Relaxed crystal structures

HfZr2N3 (I4/mmm), relaxed in r2SCAN:
{"group": "I4/mmm", "cell": {"a": 3.228, "c": 13.717}, "sites": [["Hf", "2a", 0, 0, 0], ["Zr", "4e", 0, 0, 0.33], ["N", "2b", 0, 0, 0.5], ["N", "4e", 0, 0, 0.1616]]}

Zr4RuOs3 (I4/mmm), relaxed in r2SCAN:
{"group": "I4/mmm", "cell": {"a": 4.624, "c": 13.08}, "sites": [["Ru", "2a", 0, 0, 0], ["Os", "2b", 0, 0, 0.5], ["Os", "4e", 0, 0, 0.2497], ["Zr", "8g", 0, 0.5, 0.1248]]}

Zr4Ru3Os (I4/mmm), relaxed in r2SCAN:
{"group": "I4/mmm", "cell": {"a": 4.614, "c": 13.053}, "sites": [["Os", "2a", 0, 0, 0], ["Ru", "2b", 0, 0, 0.5], ["Ru", "4e", 0, 0, 0.2503], ["Zr", "8g", 0, 0.5, 0.1252]]}

HfZr3Os4 (I4/mmm), relaxed in r2SCAN:
{"group": "I4/mmm", "cell": {"a": 4.618, "c": 13.061}, "sites": [["Hf", "2a", 0, 0, 0], ["Zr", "2b", 0, 0, 0.5], ["Zr", "4e", 0, 0, 0.2498], ["Os", "8g", 0, 0.5, 0.1244]]}
